Relaxed surfaces of NaLaC2O6 (Pmc21)

Miller indices refer to the conventional cell with roughly a = 5.0 Å, b = 8.2 Å, c = 5.8 Å. A slab's termination, or an adsorbate's site, needn't be the most stable one. Unless it was free, the lattice is the bulk crystal's, which may come from another functional.

A (001) slab (8 C, 4 La, 4 Na and 24 O atoms), relaxed in r2SCAN+rVV10 with the first 13 atoms held:
40
Lattice="5.0408 0 0 0 8.2401 0 0 0 26.3578" pbc="T T F"
O 0 2.708 11.017
Na 0 7.109 11.659
La 2.52 2.631 11.824
O 1.415 0.56 12.646
O 3.626 0.56 12.646
O 2.52 6.857 12.689
C 2.52 8.141 12.679
O 1.122 3.639 13.669
O 3.919 3.639 13.669
C 0 4.267 13.736
O 0 5.532 13.941
Na 0 1.131 14.584
La 2.52 5.609 14.748
C 0 4.122 8.021
O 0 5.43 8.033
O 1.119 3.505 8.063
O 3.922 3.505 8.063
La 2.52 5.41 8.845
Na 0 1.382 9.019
O 1.412 7.604 9.543
O 3.629 7.604 9.543
C 2.52 0.005 9.664
O 2.52 1.276 9.867
C 0 3.985 10.847
O 1.122 4.616 10.805
O 3.919 4.616 10.805
O 1.415 7.742 15.543
O 3.626 7.742 15.543
C 2.52 0.143 15.633
O 2.52 1.438 15.758
O 1.128 4.485 16.567
O 3.913 4.485 16.567
C 0 4.052 16.987
Na 0 7.302 17.554
La 2.52 2.581 17.82
O 0 3.113 17.884
O 2.52 6.881 18.35
O 1.422 0.599 18.509
O 3.619 0.599 18.509
C 2.52 8.123 18.485

A (110) slab (12 C, 6 La, 6 Na and 36 O atoms), relaxed in r2SCAN+rVV10:
60
Lattice="5.8487 0 0 0 9.6597 0 0 0 27.3592" pbc="T T F"
O 5.261 1.349 8.141
O 3.588 6.267 8.163
Na 4.409 3.772 8.254
La 4.494 8.633 8.261
O 2.544 0.241 8.493
O 2.447 2.485 8.676
O 0.604 4.996 8.725
O 0.488 7.243 8.824
C 2.428 1.317 9.2
C 5.3 1.393 9.419
C 0.526 6.081 9.374
C 3.491 6.23 9.426
O 5.26 0.274 10.082
O 5.313 2.503 10.059
O 3.413 5.12 10.084
O 3.568 7.331 10.123
O 2.275 1.218 10.482
La 1.516 3.592 10.73
O 0.507 6.012 10.684
Na 1.383 8.649 10.957
Na 4.277 0.985 12.165
La 4.459 6.089 12.313
O 5.264 8.43 12.444
O 3.379 3.689 12.46
O 0.711 2.318 12.944
O 0.463 4.52 12.994
O 2.407 7.173 12.966
O 2.363 9.408 13.022
C 0.519 3.394 13.613
C 2.389 8.269 13.629
C 3.444 3.635 13.746
C 5.313 8.42 13.731
O 5.287 7.281 14.337
O 3.387 2.509 14.365
O 3.636 4.711 14.416
O 5.332 9.516 14.393
O 0.455 3.34 14.9
O 2.339 8.259 14.915
La 1.535 0.94 15.046
Na 1.353 6.044 15.194
Na 4.307 8.04 16.403
La 4.44 3.437 16.629
O 3.431 1.018 16.675
O 5.2 5.811 16.877
O 0.644 9.358 17.236
O 0.489 1.909 17.276
O 2.389 4.527 17.3
O 2.336 6.755 17.277
C 0.567 0.799 17.933
C 2.376 5.636 17.94
C 3.45 0.948 17.985
C 5.353 5.712 18.159
O 3.412 9.446 18.535
O 3.529 2.033 18.634
O 5.371 4.545 18.683
O 5.468 6.788 18.866
Na 1.485 3.258 19.105
La 1.569 8.055 19.098
O 0.664 0.762 19.196
O 2.337 5.68 19.218

A (112) slab (20 C, 10 La, 10 Na and 60 O atoms), relaxed in r2SCAN+rVV10 with the first 37 atoms held:
100
Lattice="9.6597 0 0 4.3986 10.4004 0 0 0 27.5329" pbc="T T F"
O 2.31 0.756 11.59
O 5.615 8.316 11.628
C 3.389 1.418 11.791
La 3.469 4.977 11.899
C 10.669 6.745 11.878
O 9.548 7.303 12.176
O 11.748 7.175 12.418
O 3.34 2.518 12.458
O 5.813 4.628 12.656
O 11.563 10.229 12.981
O 13.798 10.312 12.985
C 8.26 0.388 13.35
La 0.929 2.047 13.444
Na 6.064 2.294 13.412
C 5.798 5.674 13.408
O 8.088 9.276 13.518
O 4.659 6.188 13.717
O 11.54 4.491 13.8
O 6.894 6.222 13.793
O 8.245 1.471 14.046
O 9.339 4.312 14.008
Na 5.364 8.471 14.076
C 10.418 4.973 14.209
La 10.498 8.532 14.317
C 8.039 10.3 14.296
O 2.518 0.458 14.594
O 4.719 0.33 14.837
O 10.369 6.074 14.877
O 12.842 8.184 15.074
O 4.534 3.384 15.399
O 6.769 3.467 15.403
C 5.629 3.944 15.768
Na 3.433 5.85 15.831
C 12.827 9.229 15.826
O 1.059 2.431 15.936
La 7.958 5.603 15.862
O 8.909 8.046 16.218
O 5.932 7.705 7.998
O 7.395 2.792 8.062
O 9.613 3.194 8.073
C 8.394 3.542 8.293
C 5.767 8.846 8.486
O 4.664 9.468 8.583
O 3.72 2.203 8.724
O 8.205 4.741 8.787
La 10.497 5.382 8.796
Na 6.088 5.682 8.818
O 11.53 7.67 8.999
O 6.846 9.493 9.009
Na 1.069 1.135 9.113
O 9.331 7.509 9.215
C 10.418 8.218 9.274
C 3.75 3.282 9.372
O 2.696 4.041 9.532
La 6.089 1.487 9.554
O 10.319 9.442 9.683
O 4.833 3.669 9.975
O 8.482 1.086 10.25
O 4.594 6.61 10.62
Na 13.207 9.057 10.556
O 6.826 6.675 10.767
La 7.919 8.919 10.892
C 8.477 2.152 10.959
C 5.672 7.191 11.018
O 10.7 5.674 11.14
O 7.33 2.685 11.257
O 9.56 2.728 11.339
O 4.521 0.948 11.389
Na 8.016 4.931 11.861
O 11.691 9.793 16.069
O 4.249 9.716 16.312
O 5.611 5.061 16.416
O 6.712 7.869 16.441
Na 7.846 1.704 16.467
C 10.617 3.419 16.728
C 7.8 8.501 16.688
La 3.45 1.68 16.819
O 9.446 3.909 17.019
O 1.986 3.915 17.304
O 7.781 9.545 17.439
O 5.768 1.342 17.691
Na 10.46 9.531 18.031
O 3.911 6.805 18.127
C 5.762 2.503 18.312
O 8.112 5.975 18.28
O 1.71 1.051 18.443
La 5.311 9.001 18.36
O 4.574 3.002 18.531
O 6.816 3.127 18.576
C 12.488 7.354 18.569
Na 5.401 5.136 18.698
O 11.429 6.649 18.791
O 12.481 8.617 18.767
La 10.062 4.803 19.22
C 0.871 1.343 19.409
C 7.732 6.514 19.431
O 6.666 7.209 19.464
O 10.373 2.563 19.771
O 0.236 0.376 19.925
O 8.461 6.242 20.433

A (011) slab (12 C, 6 La, 6 Na and 36 O atoms), relaxed in r2SCAN+rVV10 with the first 26 atoms held:
60
Lattice="5.0408 0 0 0 10.1048 0 0 0 30.2285" pbc="T T F"
C 2.52 9.718 12.118
O 1.122 5.712 12.589
O 3.919 5.712 12.589
O 2.52 8.677 12.87
Na 0 1.719 12.959
C 0 5.238 13.008
O 2.52 2.52 13.653
O 0 4.325 13.907
C 2.52 1.467 14.388
La 2.52 4.73 14.61
O 1.415 0.91 14.743
O 3.626 0.91 14.743
O 0 8.321 14.658
C 0 7.17 15.222
La 2.52 8.85 15.271
O 1.122 6.619 15.531
O 3.919 6.619 15.531
O 1.415 3.516 16.479
O 3.626 3.516 16.479
Na 0 1.566 16.654
C 2.52 2.998 16.888
O 1.122 9.097 17.359
O 3.919 9.097 17.359
O 2.52 1.957 17.639
Na 0 5.104 17.729
C 0 8.623 17.777
O 1.127 2.612 8.115
O 3.913 2.612 8.115
C 0 2.105 8.395
Na 0 8.896 8.756
O 2.52 9.157 8.91
O 0 0.982 9.117
C 2.52 8.074 9.59
La 2.52 1.404 9.744
O 1.416 7.495 9.923
O 3.625 7.495 9.923
O 0 4.908 10.031
La 2.52 5.365 10.548
C 0 3.768 10.621
O 1.123 3.233 10.955
O 3.918 3.233 10.955
O 1.412 0.114 11.707
O 3.629 0.114 11.707
Na 0 8.303 12.044
O 2.52 5.971 18.284
O 0 7.734 18.707
C 2.52 4.867 18.91
O 1.42 4.269 19.228
O 3.621 4.269 19.228
La 2.52 8.09 19.486
La 2.52 2.322 20.096
O 1.132 0.129 20.238
O 3.909 0.129 20.238
C 0 0.708 20.352
O 0 2.007 20.565
Na 0 4.891 21.109
O 1.428 6.595 21.123
O 3.613 6.595 21.123
C 2.52 5.951 21.38
O 2.52 4.722 21.764

A (102) slab (20 C, 10 La, 10 Na and 60 O atoms), relaxed in r2SCAN+rVV10 with the first 32 atoms held:
100
Lattice="8.2401 0 0 0 11.6553 0 0 0 27.2559" pbc="T T F"
O 6.857 3.908 11.33
C 8.141 3.913 11.321
C 0.099 9.741 11.321
O 1.383 9.736 11.33
Na 1.131 0.777 11.704
Na 7.109 6.605 11.704
O 0.56 4.886 11.847
O 7.68 10.714 11.847
O 3.639 4.626 12.879
O 4.601 10.454 12.879
La 5.609 2.875 13.111
La 2.631 8.702 13.111
O 7.68 1.506 13.267
O 0.56 7.333 13.267
C 4.267 5.563 13.5
C 3.973 11.391 13.5
O 5.532 5.46 13.678
O 2.708 11.288 13.678
C 0.099 2.446 13.851
O 1.383 2.441 13.859
O 6.857 8.268 13.859
C 8.141 8.273 13.851
O 4.601 0.739 14.005
O 3.639 6.567 14.005
Na 1.131 5.137 14.233
Na 7.109 10.965 14.233
O 7.68 3.419 14.377
O 0.56 9.247 14.377
O 4.601 3.159 15.409
O 3.639 8.986 15.409
La 2.631 1.407 15.64
La 5.609 7.235 15.64
O 4.418 1.689 7.641
O 3.822 7.517 7.641
O 7.569 4.391 8.119
O 0.671 10.219 8.119
La 2.646 0.001 8.301
C 3.854 2.617 8.307
La 5.594 5.829 8.301
C 4.386 8.445 8.307
O 4.458 3.725 8.615
C 0.111 5.287 8.635
O 3.782 9.553 8.615
C 8.129 11.115 8.635
O 1.359 5.165 8.742
O 6.881 10.993 8.742
O 2.657 2.441 8.754
O 5.583 8.268 8.754
O 0.476 0.562 9.05
O 7.765 6.389 9.05
Na 7.058 2.21 9.362
Na 1.182 8.038 9.362
O 3.587 0.179 10.428
O 4.653 6.006 10.428
O 0.552 2.956 10.749
La 2.604 4.284 10.664
O 7.688 8.783 10.749
La 5.636 10.112 10.664
C 4.277 1.172 10.928
C 3.963 7 10.928
O 5.544 1.076 10.962
O 2.696 6.904 10.962
O 3.674 2.181 11.415
O 4.567 8.009 11.415
O 0.543 0.106 15.678
O 7.697 5.934 15.678
C 3.936 4.117 15.977
C 4.304 9.945 15.977
O 2.671 4.01 16.093
O 5.569 9.837 16.093
O 6.807 0.937 16.305
C 8.087 1.024 16.266
O 1.433 6.765 16.305
C 0.153 6.852 16.266
O 4.552 5.132 16.455
O 3.689 10.96 16.455
O 0.467 2.046 16.739
O 7.773 7.873 16.739
Na 6.953 3.703 17.279
Na 1.287 9.531 17.279
O 3.528 1.677 17.901
O 4.712 7.504 17.901
La 2.645 5.82 18.188
La 5.595 11.648 18.188
C 4.17 2.647 18.534
O 0.609 4.482 18.528
C 4.07 8.474 18.534
O 7.632 10.31 18.528
O 5.417 2.484 18.705
O 6.92 5.623 18.724
O 2.823 8.312 18.705
O 1.32 11.451 18.724
O 3.506 3.651 18.948
C 8.159 5.548 18.885
O 4.734 9.479 18.948
C 0.081 11.376 18.885
Na 1.232 2.229 18.951
Na 7.008 8.056 18.951
O 7.608 0.726 19.312
O 0.632 6.554 19.312
